Relaxed structures from a DFT study of the aqueous equilibrium [AsO2(HO2)(OH)]⁻ ⇌ [AsO3(HO2)]²⁻ + H⁺; ligand, in any protonation state: peroxide

They can include metastable forms and fragments. Learned potentials proposed many of the starting structures.

A dissolved species (1 As, 2 H and 5 O atoms, charge -1, singlet), relaxed in B3LYP-D4 in a continuum of water:
8
pbc="F F F"
As -0.689 -0.26 -0.452
O 0.941 0.83 1.41
O -0.339 1.055 0.783
O -0.473 -1.74 0.257
O 0.589 0.039 -1.653
O -2.114 0.246 -1.114
H 0.702 0.305 2.197
H 1.383 -0.476 -1.427

A dissolved species (1 As, 6 H and 7 O atoms, charge -1, singlet), relaxed in B3LYP-D4 in a continuum of water:
14
pbc="F F F"
As -0.349 -0.039 -0.169
O 1.228 -1.045 -0.652
O 2.419 -0.422 -0.122
O 0.405 0.008 1.547
O 0.461 1.533 -0.681
O -1.775 0.999 0.328
O -0.992 -0.357 -1.861
O -1.186 -1.613 0.269
H 2.158 -0.285 0.818
H 0.329 0.91 1.897
H 1.418 1.365 -0.727
H -2.493 0.403 0.592
H -0.655 0.351 -2.431
H -0.969 -1.809 1.194

A dissolved species (1 As, 4 H and 6 O atoms, charge -1, singlet), relaxed in B3LYP-D4 in a continuum of water:
11
pbc="F F F"
As 0.054 -0.145 0.027
O 0.84 1.768 -1.8
O 1.393 1.052 -0.665
O -0.988 -1.359 0.966
O -0.508 1.215 1.045
O 1.496 -0.963 0.684
O -0.633 -0.369 -1.49
H -1.21 0.877 1.629
H 1.19 -1.699 1.242
H -1.828 -1.465 0.492
H 0.195 1.087 -2.131

A dissolved species (1 As, 2 H and 5 O atoms, charge -1, singlet), relaxed in B3LYP-D4 in a continuum of water:
8
pbc="F F F"
As 0.001 0.926 -0.035
O 1.358 -0.306 -0.16
O 1.062 -1.469 0.643
O -0.34 1.213 1.558
O -1.336 0.035 -0.799
O 0.494 2.095 -1.092
H 0.608 -2.053 0.007
H -1.846 -0.443 -0.12

A dissolved species (1 As, 6 H and 7 O atoms, charge -1, singlet), relaxed in B3LYP-D4 in a continuum of water:
14
pbc="F F F"
As 0.224 0.196 0.211
O -1.116 -1.192 0.24
O -1.961 -1.247 -0.945
O -0.226 0.548 -1.573
O 0.441 -0.27 1.981
O 1.518 -1.004 -0.328
O 1.549 1.447 0.221
O -1.002 1.464 0.708
H 0.469 0.155 -2.125
H -1.501 -0.591 -1.533
H 1.147 -0.934 2.025
H 1.082 -1.862 -0.448
H 1.177 2.282 0.545
H -1.801 1.011 1.02

A dissolved species (1 As, 4 H and 6 O atoms, charge -1, singlet), relaxed in B3LYP-D4 in a continuum of water:
11
pbc="F F F"
As 0.057 -0.101 0.07
O -0.662 0.415 -2.546
O -0.939 -0.564 -1.51
O 1.3 0.588 -0.826
O -1.355 0.879 0.566
O -0.172 -1.837 0.412
O 0.821 0.105 1.75
H 0.263 0.675 -2.291
H -1.157 1.254 1.442
H 0.191 -2.006 1.299
H 1.652 0.592 1.635

A dissolved species (1 As, 6 H and 7 O atoms, charge -1, singlet), relaxed in B3LYP-D4 in a continuum of water:
14
pbc="F F F"
As 0.278 0.145 -0.142
O 0.055 -0.25 1.727
O -0.455 -1.59 1.913
O -1.342 -0.737 -0.463
O 1.152 -1.441 -0.418
O 0.483 0.595 -1.906
O -0.639 1.712 0.253
O 1.886 0.936 0.252
H -2.044 -0.073 -0.365
H -1.197 -1.611 1.265
H 0.96 -2.027 0.335
H -0.259 0.209 -2.398
H -0.591 2.274 -0.537
H 1.713 1.861 0.484

A dissolved species with 12 outer waters (1 As, 26 H and 17 O atoms, charge -1, singlet), relaxed in B3LYP-D4 in a continuum of water:
44
pbc="F F F"
As -0.399 1.465 0.665
O 0.924 0.266 1.028
O 0.366 -0.988 1.463
O -1.149 1.906 2.084
O -1.494 0.599 -0.387
O 0.396 2.615 -0.236
H 0.443 -1.552 0.631
H -2.079 -0.084 0.105
O -0.84 1.303 -4.48
H -0.111 1.485 -5.092
H -0.821 2.05 -3.829
O 3.98 -0.187 -0.626
H 4.812 0.013 -1.08
H 3.286 0.334 -1.113
O 0.602 -2.465 -0.71
H 1.574 -2.665 -0.759
H 0.402 -1.896 -1.484
O -2.988 -1.133 0.823
H -2.876 -0.871 1.772
H -2.545 -2.011 0.727
O -0.13 -0.498 -2.522
H -0.667 -0.1 -1.799
H -0.39 0.009 -3.327
O 2.059 1.179 -1.956
H 1.563 1.758 -1.331
H 1.381 0.514 -2.212
O -0.208 -1.457 4.151
H 0.117 -1.357 3.231
H -0.267 -2.414 4.293
O -0.887 3.267 -2.565
H -0.499 4.113 -2.836
H -0.423 3.03 -1.722
O -2.537 -0.089 3.325
H -2.054 0.668 2.906
H -1.818 -0.624 3.725
O 3.287 -2.816 -0.796
H 3.588 -1.872 -0.719
H 3.615 -3.251 0.005
O -1.715 -3.554 0.364
H -0.85 -3.287 -0.022
H -1.489 -4.033 1.176
O -0.841 4.499 2.869
H -1.368 4.576 3.677
H -0.951 3.556 2.587

A dissolved species with 12 outer waters (1 As, 30 H and 19 O atoms, charge -1, singlet), relaxed in B3LYP-D4 in a continuum of water:
50
pbc="F F F"
As 0.492 -0.757 -0.595
O 1.804 -2.149 -0.56
O 3.09 -1.736 -0.067
O 0.583 -0.595 1.289
O 1.831 0.522 -0.763
O -0.745 0.575 -0.689
O 0.438 -0.977 -2.416
O -0.735 -2.101 -0.389
H 3.016 -1.971 0.891
H 0.923 0.292 1.522
H 2.677 0.054 -0.622
H -1.55 0.36 -0.162
H -0.463 -0.758 -2.755
H -0.611 -2.6 0.452
O -2.896 3.094 1.236
H -2.78 3.331 2.169
H -2.004 3.218 0.826
O -3.271 -1.587 -1.208
H -3.458 -0.849 -0.593
H -2.371 -1.872 -0.912
O 2.116 -2.459 2.408
H 1.534 -1.706 2.116
H 2.467 -2.204 3.274
O -0.458 3.176 -0.05
H -0.541 2.221 -0.312
H 0.256 3.147 0.615
O 0.842 -3.495 -3.414
H 0.699 -2.594 -3.029
H 0.303 -3.504 -4.218
O 1.57 2.896 -2.121
H 0.811 3.216 -1.594
H 1.702 1.985 -1.768
O -0.541 -3.584 2.014
H -1.031 -2.864 2.461
H 0.391 -3.415 2.256
O 1.687 2.102 1.477
H 2.536 2.253 1.919
H 1.906 1.672 0.617
O -3.105 0.363 0.816
H -3.095 1.325 1.032
H -2.711 -0.096 1.592
O -2.11 -0.56 -3.48
H -2.317 0.384 -3.554
H -2.624 -0.873 -2.693
O -1.66 -1.065 2.714
H -0.826 -0.826 2.227
H -1.557 -0.696 3.603
O 3.574 4.129 -0.634
H 3.332 3.868 0.267
H 2.879 3.709 -1.196

A dissolved species (1 As, 1 H and 5 O atoms, charge -2, singlet), relaxed in B3LYP-D4 in a continuum of water:
7
pbc="F F F"
As 0.127 0.727 0.371
O -0.394 -1.534 -1.069
O -0.993 -0.23 -0.809
O 0.979 -0.591 0.996
O -0.98 1.466 1.387
O 1.03 1.77 -0.581
H 0.231 -1.608 -0.295

A dissolved species (1 As, 1 H and 5 O atoms, charge -2, singlet), relaxed in B3LYP-D4 in a continuum of water:
7
pbc="F F F"
As -0.064 -0.66 0.372
O -0.422 1.5 -1.202
O -1.033 0.176 -0.928
O 1.192 0.579 0.441
O -0.943 -0.721 1.786
O 0.516 -2.103 -0.222
H 0.754 1.229 -0.246

A dissolved species (1 As, 1 H and 5 O atoms, charge -2, singlet), relaxed in B3LYP-D4 in a continuum of water:
7
pbc="F F F"
As -0.743 -0.203 -0.306
O 1.571 0.526 0.946
O 0.367 -0.248 1.22
O -1.849 1.031 -0.049
O -1.383 -1.75 -0.312
O 0.452 0.14 -1.449
H 1.585 0.503 -0.05

A dissolved species with 12 outer waters (1 As, 25 H and 17 O atoms, charge -2, singlet), relaxed in B3LYP-D4 in a continuum of water:
43
pbc="F F F"
As -0.183 0.226 0.13
O -0.69 -1.756 -1.638
O -1.306 -0.572 -1.085
O 0.334 -0.939 1.218
O -1.254 1.367 0.753
O 1.07 0.904 -0.776
H -1.284 -2.482 -1.273
O -0.596 3.94 0.194
H 0.384 3.854 0.21
H -0.893 3.006 0.361
O -2.269 -3.536 -0.509
H -2.195 -4.431 -0.873
H -1.764 -3.559 0.353
O 2.782 -0.767 -2.024
H 2.171 -0.126 -1.573
H 2.236 -1.121 -2.758
O -1.141 4.901 2.704
H -0.934 4.64 1.77
H -0.385 5.438 2.986
O 2.556 -2.25 0.34
H 2.713 -1.85 -0.547
H 1.769 -1.749 0.681
O 2.107 3.179 0.248
H 2.662 3.553 -0.453
H 1.783 2.312 -0.118
O 1.483 -4.723 0.546
H 1.207 -5.042 -0.326
H 1.928 -3.851 0.373
O -0.721 -3.384 1.677
H -0.4 -2.456 1.528
H 0.026 -3.94 1.357
O -3.651 0.364 1.534
H -2.767 0.719 1.255
H -3.76 0.673 2.445
O -0.027 2.722 -2.531
H -0.365 3.345 -1.864
H 0.385 2.019 -1.971
O 0.836 -1.562 -3.936
H 0.876 -2.441 -4.343
H 0.193 -1.656 -3.197
O -0.922 2.132 3.387
H -1.008 1.796 2.463
H -0.987 3.104 3.28
